Relaxed structures: Fm-3m Ag(111) on P63/mmc Cr2AlC(0001)

1 cell of Ag(111) on 1 of Cr2AlC(0001), with [01-1] along [11-20]; the film is strained by −2.2% and −2.2% in the plane and +1.9% along its normal. The learned potential PET-MAD placed the film on the substrate, for up to three pairs of terminations. DFT then relaxed up to 6 Å on each side of the interface, with the rest of the substrate held and the rest of the film rigid, and the same atoms of each slab alone.

The strained slab of Fm-3m Ag(111) alone (Ag5), relaxed in r2SCAN+rVV10:
5
Lattice="2.8242 0 0 -1.4121 2.4459 0 0 0 23.04" pbc="T T F"
Ag -0.021 1.62 6.72
Ag 1.381 2.432 9.133
Ag 1.384 0.795 11.521
Ag -0.023 1.609 13.913
Ag 1.387 2.425 16.32

The interface (Ag5Al2C2Cr4), relaxed in r2SCAN+rVV10:
13
Lattice="2.8242 0 0 -1.4121 2.4459 0 0 0 35.84" pbc="T T F"
Cr 0.002 1.631 6.784
C 0.002 0.001 7.795
Cr 1.416 0.817 8.89
Al 0 1.631 10.989
Cr 1.413 0.814 13.071
C -1.409 2.443 14.136
Cr 0.004 1.627 15.201
Al 1.417 0.811 17.238
Ag 0.003 1.625 19.459
Ag 1.415 0.807 21.889
Ag 1.406 2.433 24.283
Ag -0.005 1.613 26.676
Ag 1.408 0.8 29.082
